Relaxed structures: SnSe on Bi2Te2Se

In the stack, the two sheets are strained by up to about 3% to share a cell.

The stack (Bi24Se32Sn20Te24), relaxed in r2SCAN+rVV10:
100
Lattice="12.5629 0 0 -4.2273 15.0678 0 0 0 27.5413" pbc="T T F"
Te 2.083 3.719 6.98
Te 6.267 3.719 6.979
Te 10.455 3.722 6.982
Te -0.022 7.489 6.981
Te 4.166 7.49 6.982
Te 8.351 7.488 6.979
Te -2.127 11.256 6.983
Te 2.06 11.255 6.982
Te 6.249 11.26 6.982
Te -0.043 15.021 6.982
Te 4.145 15.023 6.982
Te 8.333 15.022 6.98
Bi 2.089 1.249 8.745
Bi 6.278 1.251 8.746
Bi 4.174 5.01 8.75
Bi -0.035 12.543 8.746
Bi 4.156 12.545 8.748
Bi 8.34 12.547 8.748
Bi 10.464 1.247 8.751
Bi -0.017 5.013 8.756
Bi 8.365 5.013 8.753
Bi -2.118 8.773 8.752
Bi 2.07 8.775 8.752
Bi 6.257 8.772 8.755
Se -0.005 2.516 10.624
Se 4.181 2.515 10.616
Se 8.373 2.506 10.621
Se 2.083 6.278 10.618
Se 6.267 6.297 10.618
Se 10.448 6.269 10.603
Se -0.031 10.046 10.62
Se 4.167 10.041 10.623
Se 8.352 10.048 10.633
Se -2.127 13.806 10.636
Se 2.06 13.815 10.636
Se 6.242 13.812 10.629
Bi 0 0.012 12.494
Bi 4.193 0.029 12.479
Bi 8.373 0.013 12.506
Bi 2.093 3.77 12.497
Bi 6.272 3.791 12.506
Bi 10.452 3.763 12.495
Bi -0.019 7.532 12.474
Bi 4.175 7.538 12.502
Bi 8.352 7.54 12.509
Bi -2.127 11.31 12.486
Bi 2.071 11.318 12.478
Bi 6.249 11.314 12.5
Te -0.016 12.617 14.25
Te 2.091 1.305 14.276
Te 6.277 1.324 14.277
Te 10.478 1.307 14.284
Te -0.006 5.062 14.261
Te 4.181 5.064 14.291
Te 8.361 5.061 14.29
Te -2.101 8.82 14.269
Te 2.055 8.826 14.261
Te 6.268 8.831 14.283
Te 4.149 12.6 14.284
Te 8.343 12.608 14.271
Sn 0.48 0.071 17.6
Sn 3.4 3.081 17.594
Sn 9.685 3.081 17.593
Sn 0.03 6.128 17.649
Sn 6.334 6.098 17.581
Sn 9.235 9.123 17.628
Sn 5.92 12.131 17.63
Sn 6.756 0.047 17.659
Sn 2.985 9.135 17.68
Sn -0.423 12.129 17.705
Se 3.291 0.25 17.844
Se -0.075 3.28 17.831
Se 6.206 3.274 17.826
Se 2.845 6.301 17.829
Se 9.142 6.299 17.848
Se -0.502 9.296 17.841
Se 2.398 12.297 17.849
Se 9.558 0.253 17.863
Se 5.792 9.312 17.904
Se 8.722 12.317 17.914
Se 0.137 0.272 20.276
Se 6.416 0.269 20.333
Se 3.059 3.286 20.275
Se 9.339 3.283 20.273
Se -0.298 6.29 20.338
Se 5.981 6.298 20.263
Se 8.913 9.308 20.319
Se 5.542 12.324 20.298
Se 2.621 9.302 20.359
Se -0.727 12.319 20.394
Sn 3.612 0.074 20.531
Sn 9.903 0.074 20.536
Sn 0.255 3.092 20.509
Sn 6.54 3.091 20.511
Sn 3.185 6.103 20.507
Sn 9.467 6.104 20.53
Sn -0.179 9.119 20.529
Sn 2.741 12.129 20.531
Sn 6.119 9.111 20.568
Sn 9.032 12.128 20.583
